Relaxed structures from a DFT study of Cd on Si's site in Si (Fd-3m)

They can include metastable forms and reference structures, such as a clean host or a free molecule. Learned potentials proposed many of the starting structures, and made any amorphous part.

A periodic cell (CdSi255, net moment 2 μB), relaxed in DD-r2SCAN (8.5% exact exchange):
256
Lattice="-10.8755 10.8755 10.8755 10.8755 -10.8755 10.8755 10.8755 10.8755 -10.8755" pbc="T T T"
Si 8.151 10.872 -8.153
Si 8.138 8.151 -5.432
Si 13.663 8.031 -5.312
Si 10.747 10.938 -5.312
Si 14.952 4.078 -4.078
Si 6.786 6.792 -4.073
Si 6.795 12.234 -4.077
Si 4.077 14.956 -4.077
Si 12.218 6.753 -4.034
Si 9.467 9.501 -4.03
Si 16.314 2.718 -2.718
Si 8.155 5.437 -2.717
Si 13.593 5.406 -2.687
Si 5.431 8.158 -2.715
Si 10.869 8.152 -2.702
Si 2.716 10.876 -2.718
Si 8.121 10.875 -2.685
Si 5.435 13.596 -2.718
Si 2.72 16.316 -2.716
Si 4.085 1.366 -1.366
Si 14.953 1.358 -1.359
Si 6.797 4.078 -1.359
Si 4.074 6.8 -1.36
Si 1.358 9.516 -1.359
Si 12.233 9.515 -1.353
Si 4.076 12.235 -1.358
Si 9.515 12.234 -1.358
Si 12.231 4.057 -1.338
Si 9.51 6.792 -1.349
Si 6.773 9.513 -1.336
Si 0.017 0.006 0.009
Si 10.875 -0.003 0.001
Si 16.312 0 0
Si 8.164 2.722 -0.003
Si 13.595 2.706 0.013
Si 2.723 2.756 -0.037
Si 0 5.437 -0.001
Si 5.44 5.445 -0.003
Si 10.876 5.435 0.006
Si 2.715 8.157 0.002
Si 8.153 8.158 0.006
Si -0.001 10.875 0
Si 5.423 10.877 0.015
Si 2.718 13.594 0
Si 1.395 1.398 1.321
Si 9.515 -1.36 1.359
Si 14.952 -1.36 1.358
Si 6.805 1.367 1.353
Si 12.232 1.352 1.367
Si 17.672 1.36 1.36
Si -1.354 4.073 1.363
Si 4.085 4.086 1.353
Si 9.519 4.08 1.363
Si 14.953 4.078 1.361
Si 1.358 6.796 1.36
Si 6.798 6.8 1.363
Si 12.236 6.797 1.362
Si -1.358 9.516 1.362
Si 4.07 9.514 1.368
Si 9.516 9.518 1.362
Si 1.359 12.234 1.359
Si 6.796 12.235 1.361
Si -1.361 14.953 1.361
Si 4.078 14.954 1.36
Si 1.365 17.667 1.352
Si 2.827 0.102 2.617
Si 5.432 -2.701 2.712
Si 10.873 -2.718 2.719
Si 8.157 0.003 2.716
Si 13.594 -0.002 2.722
Si 0.017 2.71 2.713
Si 10.875 2.718 2.722
Si 16.312 2.719 2.719
Si 5.477 2.758 2.715
Si -2.717 5.435 2.718
Si 2.722 5.438 2.716
Si 13.594 5.437 2.721
Si 8.174 5.455 2.72
Si 0 8.155 2.72
Si 5.436 8.157 2.722
Si 10.881 8.162 2.72
Si -2.72 10.874 2.719
Si 2.716 10.876 2.722
Si 8.155 10.876 2.721
Si -0.002 13.592 2.718
Si 5.437 13.594 2.72
Si 2.715 16.309 2.722
Si -0.128 18.907 2.657
Cd 1.398 -1.317 4.036
Si 4.121 1.402 4.044
Si 9.515 -4.079 4.078
Si 14.951 -4.078 4.077
Si 6.798 -1.357 4.076
Si 12.233 -1.358 4.077
Si 17.666 -1.361 4.08
Si -1.368 1.368 4.073
Si 9.515 1.36 4.079
Si 14.952 1.361 4.079
Si 1.361 4.079 4.076
Si 6.823 4.105 4.077
Si 12.234 4.079 4.08
Si -1.36 6.796 4.078
Si 4.078 6.796 4.079
Si 9.526 6.808 4.081
Si -4.079 9.515 4.079
Si 1.36 9.515 4.077
Si 6.797 9.516 4.08
Si -1.36 12.233 4.077
Si 4.079 12.234 4.079
Si 1.357 14.948 4.08
Si -1.409 17.625 4.094
Si 10.874 -5.437 5.437
Si 8.156 -2.717 5.436
Si 13.593 -2.714 5.433
Si 5.432 0.007 5.42
Si 10.873 0 5.437
Si 16.309 0.002 5.439
Si -2.73 2.729 5.438
Si 2.725 2.711 5.42
Si 8.156 2.721 5.437
Si 13.593 2.72 5.439
Si 0.001 5.437 5.436
Si 5.439 5.437 5.437
Si 10.876 5.439 5.439
Si -2.719 8.156 5.437
Si 2.718 8.155 5.437
Si 8.157 8.158 5.439
Si -5.439 10.873 5.438
Si 0.005 10.875 5.432
Si 5.438 10.875 5.439
Si -2.723 13.588 5.436
Si 2.72 13.592 5.439
Si -0.007 16.297 5.443
Si 9.516 -6.798 6.797
Si 14.95 -6.796 6.795
Si 6.797 -4.076 6.795
Si 12.233 -4.068 6.787
Si 4.088 -1.351 6.805
Si 9.515 -1.359 6.798
Si 14.951 -1.358 6.797
Si 1.364 1.367 6.804
Si 6.793 1.357 6.792
Si 12.235 1.357 6.795
Si -1.358 4.078 6.795
Si 4.075 4.073 6.792
Si 9.516 4.078 6.798
Si -4.079 6.797 6.797
Si 1.359 6.796 6.797
Si 6.796 6.797 6.798
Si 12.235 6.797 6.799
Si -6.798 9.515 6.799
Si -1.349 9.514 6.787
Si 4.075 9.516 6.795
Si 9.515 9.516 6.799
Si -4.078 12.232 6.795
Si 1.36 12.233 6.797
Si 6.798 12.234 6.799
Si -1.365 14.944 6.802
Si 13.593 -5.421 8.14
Si -2.702 10.875 8.139
Si -5.436 13.597 8.15
Si 10.876 -8.155 8.158
Si 8.156 -5.438 8.157
Si 5.448 -2.719 8.167
Si 10.874 -2.718 8.156
Si 2.715 -0.003 8.161
Si 8.155 0.001 8.154
Si 0 2.728 8.166
Si 5.436 2.717 8.153
Si 10.874 2.715 8.153
Si -2.719 5.437 8.157
Si 2.72 5.435 8.154
Si 8.156 5.438 8.157
Si -5.436 8.157 8.158
Si 0.001 8.156 8.156
Si 5.433 8.155 8.153
Si 10.877 8.159 8.157
Si -8.154 10.879 8.157
Si 2.718 10.874 8.157
Si 8.159 10.877 8.159
Si 0.001 13.589 8.16
Si 9.521 -9.519 9.522
Si 6.798 -6.798 9.517
Si 12.236 -6.773 9.492
Si 4.077 -4.079 9.517
Si 9.516 -4.078 9.517
Si 6.804 -1.357 9.524
Si 4.078 1.36 9.516
Si 9.515 1.359 9.515
Si -4.08 4.079 9.517
Si 1.361 4.085 9.523
Si 6.796 4.078 9.515
Si 12.237 4.072 9.509
Si -6.801 6.803 9.522
Si -1.359 6.797 9.516
Si 4.077 6.796 9.515
Si 9.518 6.8 9.517
Si -9.514 9.518 9.516
Si -4.052 9.518 9.49
Si 1.359 9.515 9.516
Si 6.789 9.518 9.509
Si -1.357 12.232 9.515
Si -5.399 10.88 10.837
Si 8.159 -8.158 10.877
Si 5.438 -5.439 10.877
Si 2.72 -2.72 10.879
Si 8.16 -2.72 10.88
Si -0.002 0.002 10.879
Si 5.437 0 10.876
Si -2.72 2.72 10.877
Si 2.718 2.719 10.876
Si 8.155 2.718 10.875
Si -5.44 5.441 10.877
Si -0.002 5.442 10.879
Si 5.435 5.437 10.874
Si 10.875 5.429 10.866
Si -8.151 8.175 10.884
Si -2.719 8.157 10.873
Si 2.718 8.156 10.875
Si 8.146 8.157 10.866
Si 6.798 -4.079 12.236
Si 4.079 -1.36 12.236
Si 1.359 1.36 12.236
Si 6.796 1.358 12.236
Si -1.361 4.08 12.236
Si 4.076 4.077 12.236
Si -4.083 6.802 12.237
Si 1.359 6.799 12.237
Si 6.795 6.796 12.236
Si 9.507 9.522 12.227
Si -6.754 9.551 12.193
Si 5.438 -2.72 13.595
Si 2.716 -0.003 13.594
Si -0.001 2.72 13.595
Si 5.423 2.705 13.593
Si -2.721 5.44 13.593
Si 2.716 5.437 13.594
Si 8.122 5.404 13.595
Si 5.434 8.156 13.593
Si -6.788 6.79 14.946
Si 6.789 -6.79 14.952
Si 4.075 -4.076 14.954
Si 1.36 -1.358 14.956
Si -1.358 1.357 14.954
Si 4.07 1.351 14.956
Si -4.071 4.071 14.952
Si 1.358 4.078 14.954
Si 6.773 4.055 14.957
Si 5.433 -5.434 16.315
Si 2.718 -2.718 16.315
Si 0 -0.001 16.315
Si -2.715 2.715 16.315
Si 2.715 2.718 16.313
Si -5.428 5.428 16.313
Si 5.431 5.435 16.312
Si 1.358 1.36 17.674

A periodic cell (CdSi255, charge -1, net moment 1 μB), relaxed in DD-r2SCAN (8.5% exact exchange):
256
Lattice="-10.8755 10.8755 10.8755 10.8755 -10.8755 10.8755 10.8755 10.8755 -10.8755" pbc="T T T"
Si 9.517 9.518 -9.518
Si 10.886 8.168 -8.158
Si 8.156 10.875 -8.158
Si 9.533 6.815 -6.797
Si 5.441 5.439 -5.434
Si 10.878 5.44 -5.438
Si 8.158 8.159 -5.439
Si 8.153 13.594 -5.44
Si 4.074 4.091 -4.065
Si 9.52 4.08 -4.076
Si 6.797 6.8 -4.077
Si 12.234 6.798 -4.079
Si 9.512 9.518 -4.08
Si 6.779 12.235 -4.096
Si 4.076 14.952 -4.075
Si 5.441 2.722 -2.717
Si 10.878 2.719 -2.716
Si 2.722 5.449 -2.708
Si 8.158 5.44 -2.717
Si 13.592 5.429 -2.727
Si 5.437 8.158 -2.716
Si 10.875 8.159 -2.719
Si 2.718 10.874 -2.719
Si 8.13 10.878 -2.744
Si 5.435 13.593 -2.72
Si 2.716 16.288 -2.692
Si 14.955 1.36 -1.36
Si 6.797 4.08 -1.356
Si 12.234 4.078 -1.358
Si 4.077 6.805 -1.351
Si 9.516 6.8 -1.357
Si 14.945 6.789 -1.368
Si 1.358 9.514 -1.36
Si 6.797 9.516 -1.36
Si 4.078 12.233 -1.358
Si 9.479 12.232 -1.395
Si 6.794 14.955 -1.36
Si 9.533 1.359 -1.341
Si 1.359 14.936 -1.341
Si 5.436 0.001 -0.003
Si 10.886 -0.001 0.011
Si 16.307 -0.001 0.006
Si 2.718 2.719 -0.004
Si 8.158 2.718 0.002
Si 13.596 2.719 0
Si 5.437 5.44 0.002
Si 10.875 5.437 0.003
Si 13.573 8.146 -0.01
Si 2.719 8.162 0.006
Si 8.161 8.162 0.006
Si -0.001 10.874 0
Si 5.44 10.876 0.001
Si 10.834 10.901 -0.039
Si 2.72 13.583 0.011
Si 0.001 16.312 0.002
Si 4.075 -1.356 1.358
Si 9.517 -1.361 1.361
Si 14.95 -1.362 1.363
Si 1.359 1.359 1.356
Si 6.795 1.357 1.359
Si 12.239 1.36 1.365
Si 17.673 1.36 1.358
Si -1.355 4.073 1.358
Si 4.076 4.077 1.358
Si 9.512 4.077 1.362
Si 14.952 4.08 1.361
Si 1.358 6.796 1.358
Si 6.797 6.797 1.36
Si 12.221 6.797 1.373
Si -1.361 9.518 1.361
Si 4.08 9.519 1.363
Si 9.527 9.518 1.362
Si 1.358 12.23 1.365
Si 6.801 12.235 1.36
Si -1.358 14.957 1.362
Si 4.08 14.953 1.361
Si 1.361 17.674 1.359
Si 5.432 -2.713 2.719
Si 16.312 -2.722 2.72
Si 2.717 0.001 2.718
Si 8.156 -0.001 2.719
Si 13.592 -0.001 2.721
Si 0.002 2.716 2.719
Si 5.426 2.708 2.718
Si 10.875 2.72 2.72
Si 16.313 2.719 2.717
Si -2.711 5.429 2.721
Si 2.718 5.438 2.718
Si 8.13 5.412 2.722
Si 13.592 5.438 2.721
Si 10.834 8.118 2.745
Si -0.001 8.157 2.717
Si 5.44 8.158 2.72
Si -2.72 10.878 2.721
Si 2.72 10.877 2.721
Si 8.162 10.874 2.718
Si -0.001 13.594 2.72
Si 5.441 13.595 2.72
Si -2.694 16.34 2.722
Si 2.719 16.313 2.719
Si 4.079 -4.079 4.079
Si 1.364 -1.354 4.08
Si 6.797 -1.361 4.079
Si 12.235 -1.363 4.078
Si 17.671 -1.36 4.076
Si -1.36 1.359 4.078
Si 4.073 1.355 4.08
Si 9.515 1.359 4.078
Si 14.948 1.36 4.074
Si -4.08 4.078 4.079
Si 1.359 4.079 4.078
Si 6.779 4.061 4.078
Si 12.231 4.079 4.082
Si -1.36 6.798 4.079
Si 4.078 6.799 4.076
Si 9.479 6.761 4.076
Si 14.94 6.797 4.092
Si 12.173 9.39 4.14
Si -4.078 9.529 4.092
Si 1.358 9.521 4.074
Si 6.801 9.516 4.079
Si -1.361 12.239 4.082
Si 4.081 12.235 4.078
Si -4.043 14.991 4.076
Si 1.36 14.954 4.078
Si 2.72 -2.719 5.438
Si 8.158 -2.722 5.438
Si 13.593 -2.723 5.438
Si -0.001 0.001 5.439
Si 5.437 -0.002 5.438
Si 10.878 0 5.435
Si 16.302 -0.002 5.427
Si 2.717 2.719 5.439
Si 8.154 2.716 5.438
Si 13.593 2.72 5.438
Si 0 5.44 5.435
Si 5.435 5.436 5.437
Si 10.87 5.436 5.443
Si 16.31 5.437 5.438
Si -2.719 8.159 5.438
Si 2.72 8.168 5.427
Si 8.155 8.153 5.441
Si 10.874 10.839 5.439
Si -0.001 10.877 5.438
Si 5.441 10.876 5.438
Si -2.718 13.6 5.443
Si 2.719 13.592 5.435
Si 13.568 8.118 5.479
Si -5.399 10.901 5.479
Si 6.796 -4.078 6.8
Si 12.233 -4.085 6.795
Si 4.076 -1.358 6.799
Si 9.52 -1.361 6.793
Si 14.952 -1.361 6.796
Si 1.355 1.363 6.798
Si 6.796 1.36 6.797
Si 12.235 1.359 6.798
Si -1.362 4.08 6.793
Si 4.076 4.082 6.796
Si 9.514 4.074 6.799
Si -4.081 6.8 6.797
Si 1.359 6.815 6.78
Si 6.794 6.797 6.799
Si 12.237 6.761 6.834
Si -1.358 9.518 6.801
Si 4.08 9.518 6.796
Si 9.502 9.52 6.811
Si -4.043 12.232 6.834
Si 1.36 12.235 6.798
Si 6.804 12.236 6.795
Si 4.079 14.949 6.793
Si 8.165 0.002 8.148
Si 2.716 5.464 8.131
Si 8.159 -5.441 8.154
Si 5.434 -2.715 8.162
Si 10.875 -2.722 8.154
Si 2.716 0.002 8.157
Si -0.006 2.724 8.155
Si 5.435 2.719 8.156
Si 10.875 2.716 8.159
Si -2.721 5.44 8.155
Si 8.154 5.436 8.159
Si -5.444 8.162 8.152
Si 0.001 8.159 8.155
Si 5.435 8.156 8.16
Si 10.872 8.153 8.158
Si -2.694 10.878 8.183
Si 2.719 10.875 8.157
Si 8.145 10.872 8.168
Si 5.441 13.594 8.155
Si 6.796 -6.794 9.517
Si 12.233 -6.8 9.509
Si 9.512 -4.078 9.517
Si 6.805 -1.351 9.508
Si 1.345 -1.346 9.516
Si 4.065 1.373 9.516
Si 9.516 1.36 9.517
Si 1.362 4.115 9.48
Si 6.794 4.078 9.519
Si -6.798 6.797 9.516
Si -1.361 6.8 9.516
Si 4.078 6.797 9.516
Si 9.514 6.797 9.519
Si -4.079 9.516 9.516
Si 1.361 9.515 9.518
Si 6.789 9.517 9.524
Si -6.798 12.235 9.512
Si 2.693 2.76 10.837
Si 8.158 -8.157 10.872
Si 5.434 -5.433 10.879
Si 10.875 -5.44 10.872
Si 8.151 -2.716 10.879
Si 5.448 0.021 10.865
Si -2.721 2.722 10.872
Si 8.157 2.719 10.878
Si -5.44 5.44 10.876
Si -0.004 5.439 10.872
Si 5.432 5.433 10.881
Si -8.158 8.158 10.873
Si -2.722 8.158 10.876
Si 2.718 8.154 10.877
Si 8.153 8.156 10.878
Si 4.177 -1.458 12.136
Si 1.297 1.421 12.108
Si 6.805 -4.087 12.243
Si 6.797 1.373 12.248
Si -1.373 4.091 12.239
Si 4.076 4.067 12.237
Si -4.087 6.805 12.236
Si 1.358 6.793 12.235
Si 6.797 6.797 12.235
Si 5.447 -2.729 13.615
Cd 2.674 0.044 13.639
Si -0.002 2.72 13.558
Si 5.476 2.76 13.62
Si -2.731 5.449 13.591
Si 2.72 5.432 13.593
Si -0.001 8.153 13.595
Si -1.334 1.348 14.942
Si 1.371 4.052 14.942
Si 4.204 1.421 15.016
Si -4.072 4.076 14.955
Si -1.357 6.79 14.955
Si 4.078 6.793 14.955
Si -2.704 2.708 16.302
Si 2.755 2.72 16.315
Si -5.435 5.435 16.313
Si 0.011 5.422 16.302
Si 1.371 1.348 17.647
Si 4.075 -1.357 17.661
Si -1.355 4.073 17.667
Si 2.72 -0.001 19.026
Si 0.011 2.708 19.017
Si 1.358 -1.359 20.388
Si -1.357 1.36 20.385
Si -0.001 0.001 21.747

A periodic cell (CdSi255, charge -2), relaxed in DD-r2SCAN (8.5% exact exchange):
256
Lattice="-10.8755 10.8755 10.8755 10.8755 -10.8755 10.8755 10.8755 10.8755 -10.8755" pbc="T T T"
Si 9.516 9.517 -9.517
Si 10.885 8.166 -8.157
Si 8.156 10.875 -8.156
Si 9.53 6.812 -6.798
Si 6.796 9.515 -6.798
Si 5.44 5.435 -5.434
Si 10.877 5.441 -5.436
Si 8.16 8.159 -5.436
Si 8.152 13.596 -5.44
Si 4.068 4.103 -4.053
Si 9.516 4.078 -4.078
Si 6.797 6.798 -4.078
Si 12.234 6.798 -4.074
Si 4.077 9.515 -4.079
Si 9.516 9.516 -4.074
Si 6.782 12.234 -4.093
Si 4.078 14.957 -4.079
Si 5.44 2.722 -2.721
Si 10.877 2.721 -2.715
Si 8.159 5.441 -2.715
Si 13.598 5.417 -2.739
Si 2.723 5.458 -2.698
Si 5.439 8.159 -2.715
Si 10.884 8.165 -2.708
Si 2.718 10.875 -2.719
Si 8.135 10.88 -2.739
Si 5.435 13.596 -2.722
Si 2.714 16.292 -2.698
Si 14.952 1.361 -1.359
Si 6.797 4.078 -1.358
Si 12.234 4.082 -1.359
Si 9.519 6.801 -1.355
Si 14.944 6.772 -1.384
Si 1.357 9.517 -1.359
Si 6.8 9.516 -1.359
Si 4.079 12.234 -1.359
Si 9.491 12.225 -1.384
Si 9.53 1.359 -1.345
Si 4.077 6.812 -1.345
Si 1.36 14.939 -1.345
Si 10.885 0 0.01
Si 16.303 0 0.01
Si 2.72 2.718 -0.004
Si 8.16 2.721 0.003
Si 13.595 2.723 0.001
Si 0.002 5.434 -0.002
Si 5.439 5.441 0.003
Si 10.884 5.448 0.009
Si 2.718 8.166 0.01
Si 8.166 8.165 0.009
Si 5.441 10.877 0.001
Si 2.718 13.585 0.01
Si -0.003 16.31 0.003
Si 4.073 -1.355 1.357
Si 9.516 -1.361 1.36
Si 14.949 -1.362 1.364
Si 1.363 1.355 1.357
Si 6.796 1.359 1.358
Si 12.239 1.362 1.364
Si 17.671 1.361 1.36
Si -1.345 4.064 1.36
Si 4.077 4.078 1.358
Si 9.516 4.082 1.36
Si 14.953 4.085 1.36
Si 1.357 6.798 1.36
Si 6.8 6.798 1.36
Si 12.239 6.817 1.364
Si 4.081 9.52 1.364
Si 9.536 9.521 1.364
Si 1.356 12.23 1.364
Si 6.803 12.235 1.36
Si 4.079 14.953 1.361
Si 1.36 17.673 1.358
Si 5.427 -2.709 2.719
Si 2.718 0 2.719
Si 8.156 0 2.719
Si 13.594 0 2.719
Si 0.009 2.709 2.719
Si 5.427 2.709 2.719
Si 10.876 2.723 2.721
Si 16.312 2.723 2.718
Si -2.699 5.417 2.715
Si 2.718 5.438 2.719
Si 8.135 5.417 2.724
Si 13.594 5.448 2.719
Si -0.005 8.157 2.718
Si 5.441 8.157 2.721
Si 2.718 10.875 2.719
Si 8.166 10.875 2.719
Si -0.005 13.593 2.721
Si 5.441 13.593 2.718
Si -2.699 16.334 2.724
Si 2.718 16.313 2.719
Si 10.856 8.137 2.751
Si 4.077 -4.078 4.08
Si 1.363 -1.355 4.081
Si 6.796 -1.359 4.08
Si 12.239 -1.362 4.074
Si -1.36 1.359 4.08
Si 4.073 1.355 4.081
Si 9.516 1.361 4.078
Si 14.949 1.362 4.074
Si -4.08 4.082 4.078
Si 1.36 4.078 4.08
Si 6.782 4.064 4.078
Si 12.234 4.085 4.079
Si -1.364 6.798 4.078
Si 4.079 6.798 4.078
Si 9.491 6.772 4.069
Si 12.165 9.447 4.148
Si 1.356 9.52 4.074
Si 6.803 9.516 4.079
Si -1.367 12.235 4.079
Si 4.081 12.23 4.074
Si -4.054 14.978 4.069
Si 1.357 14.953 4.078
Si 2.72 -2.718 5.442
Si 8.16 -2.721 5.436
Si 13.595 -2.723 5.437
Si 0 0.001 5.442
Si 5.436 -0.002 5.442
Si 10.885 0 5.428
Si 16.303 0 5.428
Si 2.717 2.718 5.442
Si 8.152 2.716 5.44
Si 13.592 2.723 5.437
Si -0.003 5.441 5.436
Si 5.435 5.434 5.44
Si 10.871 5.44 5.441
Si -2.73 8.165 5.429
Si 2.718 8.166 5.428
Si 8.159 8.153 5.441
Si -0.005 10.877 5.437
Si 5.441 10.874 5.437
Si -2.722 13.598 5.441
Si 2.718 13.585 5.428
Si 5.439 16.31 5.436
Si 13.562 8.137 5.457
Si 10.856 10.843 5.457
Si -5.419 10.908 5.457
Si 6.797 -4.079 6.797
Si 12.234 -4.082 6.797
Si 4.078 -1.36 6.804
Si 9.53 -1.359 6.783
Si 1.359 1.359 6.804
Si 6.796 1.359 6.801
Si 12.235 1.361 6.797
Si -1.36 4.078 6.797
Si 4.078 4.078 6.801
Si 9.515 4.077 6.798
Si -4.083 6.801 6.793
Si 1.36 6.812 6.783
Si 6.796 6.797 6.798
Si 12.244 6.772 6.822
Si -1.364 9.516 6.797
Si 4.079 9.517 6.797
Si 9.491 9.525 6.822
Si -4.054 12.225 6.822
Si 1.357 12.234 6.797
Si 6.8 12.235 6.797
Si 4.077 14.939 6.783
Si 8.177 -0.005 8.136
Si 2.714 5.458 8.136
Si -5.447 8.165 8.147
Si 8.159 -5.441 8.153
Si 5.44 -2.722 8.159
Si 10.877 -2.721 8.153
Si 2.718 0 8.167
Si -0.004 2.722 8.159
Si 5.428 2.71 8.167
Si 10.873 2.716 8.161
Si -2.723 5.441 8.153
Si 8.152 5.434 8.16
Si -0.003 8.159 8.153
Si 5.435 8.155 8.161
Si 10.871 8.153 8.154
Si -2.699 10.88 8.178
Si 2.718 10.875 8.157
Si 8.135 10.871 8.178
Si 5.439 13.592 8.153
Si 6.797 -6.798 9.516
Si 12.234 -6.798 9.513
Si 9.516 -4.079 9.516
Si 1.363 -1.355 9.537
Si 6.821 -1.35 9.492
Si 4.073 1.355 9.537
Si 9.512 1.359 9.517
Si -4.08 4.078 9.516
Si 1.368 4.103 9.492
Si 6.792 4.074 9.52
Si -6.798 6.798 9.513
Si -1.36 6.798 9.516
Si 4.078 6.793 9.517
Si 9.515 6.797 9.517
Si -4.08 9.516 9.513
Si 1.36 9.515 9.517
Si 6.782 9.517 9.531
Si -6.798 12.235 9.51
Si 8.16 -8.159 10.874
Si 5.44 -5.435 10.872
Si 2.75 -2.738 10.857
Si 8.153 -2.722 10.872
Si -0.02 0.032 10.857
Si 5.456 -0.032 10.857
Si 10.871 -0.002 10.877
Si -2.717 2.722 10.872
Si 2.686 2.738 10.857
Si 8.146 2.71 10.885
Si -5.441 5.441 10.874
Si -0.004 5.435 10.872
Si 5.428 5.427 10.885
Si -8.159 8.157 10.872
Si -2.723 8.159 10.874
Si 2.717 8.152 10.877
Si 8.152 8.155 10.878
Si -5.439 10.877 10.872
Si 6.821 -4.103 12.245
Si 4.147 -1.429 12.166
Si 9.509 -1.36 12.235
Si 1.29 1.429 12.166
Si 6.776 1.355 12.24
Si -1.385 4.103 12.245
Si 4.073 4.058 12.24
Si 9.512 4.078 12.235
Si -4.094 6.812 12.236
Si 1.359 6.79 12.235
Si 6.796 6.793 12.235
Si 5.456 -2.738 13.562
Cd 2.718 0 13.595
Si 8.146 0 13.595
Si -0.02 2.738 13.562
Si 5.456 2.738 13.627
Si 2.718 5.428 13.595
Si -2.74 5.458 13.59
Si 0 8.152 13.593
Si 5.436 8.152 13.596
Si 4.073 -4.058 14.949
Si 6.776 -1.355 14.949
Si -1.34 1.355 14.949
Si 1.363 4.058 14.949
Si 4.147 1.429 15.023
Si -4.075 4.078 14.954
Si -1.36 6.793 14.954
Si 4.078 6.79 14.954
Si 5.428 -5.428 16.305
Si -2.709 2.71 16.305
Si 2.75 2.738 16.333
Si 0.008 5.427 16.305
Si 4.073 -1.355 17.653
Si 1.363 1.355 17.653
Si -1.356 4.074 17.669
Si 2.718 0 19.023
Si 0.008 2.71 19.022
Si 1.359 -1.36 20.385
Si -1.36 1.359 20.388
Si 0 -0.002 21.747
